Relaxed point defects in Ag2MgGeSe4 (I-4)

Each is one defect in a periodic cell, named by the atoms that it adds and removes. Nearby atoms may have rearranged, and its site needn't be the most stable one. Unless it was free, the lattice is the bulk crystal's, which may come from another functional.

One interstitial Se atom (Ag12Ge6Mg6Se25, charge +2), relaxed in HSE06:
49
Lattice="2.9984 -8.9953 -5.6554 2.9984 8.9953 -5.6554 8.9953 -2.9984 5.6554" pbc="T T T"
Se 5.143 -3.262 -8.774
Se 3.961 -4.574 -7.189
Se 4.355 1.407 -7.092
Se 7.849 -0.955 -6.948
Mg 5.937 -5.904 -5.777
Ag 9.048 -3.017 -5.734
Mg 5.877 -0.011 -5.632
Ag 8.993 2.93 -5.633
Ag 14.896 -3.093 -5.52
Se 7.253 -4.291 -4.365
Se 4.869 4.136 -4.434
Se 4.625 -7.534 -4.293
Se 12.987 -4.42 -4.174
Se 10.655 -1.621 -4.238
Se 7.41 1.433 -4.203
Se 4.593 -1.575 -4.132
Ag 9.011 -5.802 -3.107
Ge 6.094 -8.744 -2.884
Ag 2.985 -5.993 -2.864
Ge 5.957 -3.019 -2.86
Ge 6.08 2.823 -2.892
Ag 8.983 -0.16 -2.803
Ge 11.928 2.965 -2.79
Ag 4.843 6.016 -2.771
Ag 8.959 6.001 -2.756
Ge 11.848 -2.866 -2.662
Ag 2.871 -0.131 -2.697
Se 7.526 -7.404 -1.61
Se 4.467 1.698 -1.587
Se 4.626 -4.401 -1.51
Se 10.437 -4.292 -1.476
Se 7.311 -1.691 -1.467
Se 10.559 1.559 -1.493
Se 7.363 4.247 -1.513
Se 1.279 -1.724 -1.351
Se 10.508 -10.353 -1.34
Ag 5.735 -0.072 -0.167
Mg 3.092 -2.982 -0.106
Mg 8.862 2.764 -0.104
Mg 8.884 -8.865 -0.029
Mg 8.833 -3.033 0.059
Ag 11.788 -0.063 0.107
Ag 11.777 -5.772 0.172
Se 7.436 1.276 1.358
Se 10.277 -7.402 1.511
Se 4.283 -1.396 1.544
Se 7.563 -4.638 1.554
Se 10.218 -1.493 1.562
Ge 8.712 -0.135 2.715

One interstitial Se atom (Ag12Ge6Mg6Se25, charge +1, atomic moments summing to 0.7 μB), loosely relaxed in HSE06:
49
Lattice="2.9984 -8.9953 -5.6554 2.9984 8.9953 -5.6554 8.9953 -2.9984 5.6554" pbc="T T T"
Se 4.645 -2.888 -8.739
Ag 7.235 -2.963 -8.367
Se 4.313 1.463 -7.155
Se 4.183 -4.875 -7.063
Se 7.729 -0.996 -6.93
Ag 9.131 -2.979 -5.97
Mg 6.091 -5.987 -5.692
Mg 11.921 0.021 -5.681
Mg 6.051 5.887 -5.687
Mg 5.737 0.015 -5.64
Ag 9.031 2.897 -5.622
Se 13.118 -3.918 -4.502
Se 7.345 -4.243 -4.356
Se 7.304 1.485 -4.25
Se 4.756 4.16 -4.252
Se 4.687 -7.464 -4.166
Se 4.539 -1.647 -4.164
Se 10.444 -1.462 -4.223
Ag 8.994 -5.838 -3.04
Ge 6.069 -8.835 -2.853
Ge 5.966 -3.021 -2.873
Ge 11.834 -2.76 -2.863
Ag 2.918 -5.89 -2.837
Ag 2.846 -0.102 -2.771
Ge 6.057 2.816 -2.788
Ge 11.921 2.947 -2.828
Ag 8.836 -0.001 -2.72
Ag 8.816 5.856 -2.735
Se 7.525 -7.517 -1.579
Se 10.583 -4.295 -1.586
Se 4.652 -4.421 -1.497
Se 4.531 1.548 -1.513
Se 10.542 1.589 -1.486
Se 10.443 -10.488 -1.426
Se 1.359 -1.812 -1.4
Se 7.307 -1.712 -1.438
Se 7.435 4.084 -1.352
Ag 0.3 0.158 -0.15
Ag 11.928 -5.962 -0.077
Mg 8.917 -3.102 -0.046
Ag 5.867 -0.092 0.022
Ag 11.802 -0.057 0.086
Mg 9.168 2.817 0.241
Se 10.27 -7.365 1.411
Se 7.586 -4.618 1.521
Se 4.246 -1.46 1.546
Se 10.209 -1.522 1.493
Se 7.563 1.288 1.469
Ge 8.799 -0.182 2.825

One interstitial Se atom (Ag12Ge6Mg6Se25), loosely relaxed in HSE06:
49
Lattice="2.9984 -8.9953 -5.6554 2.9984 8.9953 -5.6554 8.9953 -2.9984 5.6554" pbc="T T T"
Ag 5.993 -0.083 -11.019
Ag 6.103 -3.208 -8.549
Ag 6.081 2.82 -8.502
Se 7.592 -1.384 -7.241
Se 4.393 1.342 -7.112
Se 4.507 -4.681 -7
Mg 6.261 -6.03 -5.652
Ag 9.091 -2.933 -5.745
Mg 6.149 0.099 -5.743
Se 9.786 -6.873 -4.36
Se 4.861 -1.697 -4.43
Se 4.793 4.435 -4.417
Se 7.503 1.653 -4.253
Se 4.852 -7.626 -4.212
Se 7.539 -4.384 -4.172
Se 10.709 -1.617 -4.152
Se 13.277 -4.541 -4.081
Ge 6.106 3.083 -2.999
Ge 6.116 -2.989 -2.92
Ag 3.158 -0.564 -2.902
Ge 6.102 -9.065 -2.825
Ge 11.999 -3.047 -2.784
Ag 9.031 -0.026 -2.757
Ge 12.023 2.982 -2.794
Ag 8.614 -5.781 -2.174
Se 4.419 1.828 -1.956
Se 7.461 4.49 -1.679
Se 4.615 -4.297 -1.649
Se 10.745 -10.432 -1.353
Se 1.368 -1.647 -1.389
Se 7.277 -1.551 -1.44
Se 10.545 1.753 -1.426
Se 10.578 -4.227 -1.311
Se 7.334 -7.835 -1.226
Ag 5.497 0.249 -0.287
Ag 6.04 -5.791 -0.108
Mg 3.167 -2.9 -0.085
Ag 11.918 -6.033 -0.003
Ag 11.926 0.041 0.005
Mg 8.776 3.095 -0.004
Mg 9.138 -9.054 0.077
Mg 8.999 -2.757 0.052
Se 8.43 0.456 0.991
Se 7.813 -4.604 1.383
Se 4.517 -1.379 1.463
Se 10.406 -7.429 1.57
Se 10.68 -1.644 1.619
Ag 6.262 -2.976 2.74
Ge 9.36 -0.277 3.028

One interstitial Se atom (Ag12Ge6Mg6Se25, charge -1, atomic moments summing to 0.7 μB), loosely relaxed in HSE06:
49
Lattice="2.9984 -8.9953 -5.6554 2.9984 8.9953 -5.6554 8.9953 -2.9984 5.6554" pbc="T T T"
Ag 6.066 -0.016 -11.209
Ag 6.003 -2.846 -8.361
Ge 8.883 0.115 -8.414
Ag 5.904 3.015 -8.269
Se 4.545 -4.667 -7.077
Se 7.744 -1.38 -6.978
Se 4.415 1.18 -7.046
Ag 9.928 -2.878 -6.378
Ag 3.096 2.987 -5.666
Mg 6.169 -6.081 -5.607
Mg 11.984 -0.013 -5.634
Mg 5.949 -0.206 -5.505
Ag 8.985 2.84 -5.425
Mg 5.968 5.862 -5.435
Se 13.302 -4.439 -4.213
Se 7.225 -4.222 -4.152
Se 10.631 -1.64 -4.171
Se 4.567 -7.453 -4.076
Se 4.495 -1.71 -4.064
Se 7.205 1.476 -4.046
Se 4.571 4.33 -3.995
Ag 8.878 -5.914 -2.91
Ag 2.52 -0.266 -2.93
Ge 11.995 -3.055 -2.834
Ge 11.965 2.859 -2.783
Ge 5.846 -3.075 -2.677
Ag 8.872 -0.162 -2.721
Ge 5.738 2.758 -2.652
Se 8.249 4.502 -2.419
Se 4.196 1.254 -1.628
Se 10.579 -4.385 -1.484
Se 10.534 1.538 -1.451
Se 10.788 -10.2 -1.37
Se 7.399 -7.617 -1.447
Se 1.304 -1.879 -1.298
Se 7.25 -1.724 -1.304
Se 4.557 -4.439 -1.238
Se 6.204 3.58 -0.483
Mg 8.885 3.184 -0.28
Ag 11.97 -6.105 -0.051
Mg 9.001 -3.036 -0.016
Ag 6.014 0.204 0.017
Se 4.092 -1.123 1.313
Se 10.291 -1.362 1.395
Se 10.356 -7.482 1.524
Se 7.777 -4.679 1.48
Se 7.763 1.5 1.485
Ag 6.009 -2.114 2.733
Ge 9.099 0.107 2.824

One interstitial Se atom (Ag12Ge6Mg6Se25, charge -2), relaxed in HSE06:
49
Lattice="2.9984 -8.9953 -5.6554 2.9984 8.9953 -5.6554 8.9953 -2.9984 5.6554" pbc="T T T"
Ag 6.121 -0.065 -11.157
Ag 5.969 -2.868 -8.359
Ge 8.892 0.097 -8.405
Ag 5.971 3.015 -8.249
Se 4.423 1.153 -7.086
Se 4.574 -4.729 -7.014
Se 7.75 -1.414 -6.981
Ag 9.971 -3.035 -6.358
Se 9.1 -5.487 -5.811
Mg 12.001 -0.058 -5.676
Ag 3.123 3.013 -5.73
Mg 6.352 -6.076 -5.591
Mg 5.936 -0.252 -5.515
Ag 8.991 2.785 -5.399
Mg 5.938 5.88 -5.376
Se 13.27 -4.479 -4.271
Se 10.614 -1.651 -4.206
Se 4.633 -7.444 -4.093
Se 7.133 -4.107 -4.069
Se 4.407 -1.677 -4.069
Se 7.153 1.47 -4.115
Se 4.539 4.341 -3.983
Ag 8.842 -5.898 -2.965
Ge 11.992 -3.07 -2.881
Ag 2.535 -0.198 -2.893
Ag 8.844 -0.101 -2.794
Ge 11.986 2.867 -2.82
Ge 5.759 -2.977 -2.614
Ge 5.948 2.987 -2.566
Se 8.053 4.392 -2.609
Se 4.279 1.354 -1.74
Se 7.423 -7.618 -1.461
Se 10.583 -4.391 -1.518
Se 10.512 1.588 -1.469
Se 10.814 -10.287 -1.372
Se 1.337 -1.874 -1.325
Se 7.232 -1.648 -1.278
Se 4.541 -4.406 -1.175
Mg 8.737 3.204 -0.339
Ag 11.952 -6.142 -0.061
Mg 9.008 -3.012 -0.067
Ag 5.991 0.319 -0.01
Se 4.135 -1.112 1.322
Se 7.846 -4.699 1.402
Se 10.332 -1.376 1.36
Se 10.364 -7.547 1.531
Se 7.806 1.459 1.545
Ge 9.152 0.055 2.836
Ag 5.9 -2.155 2.894
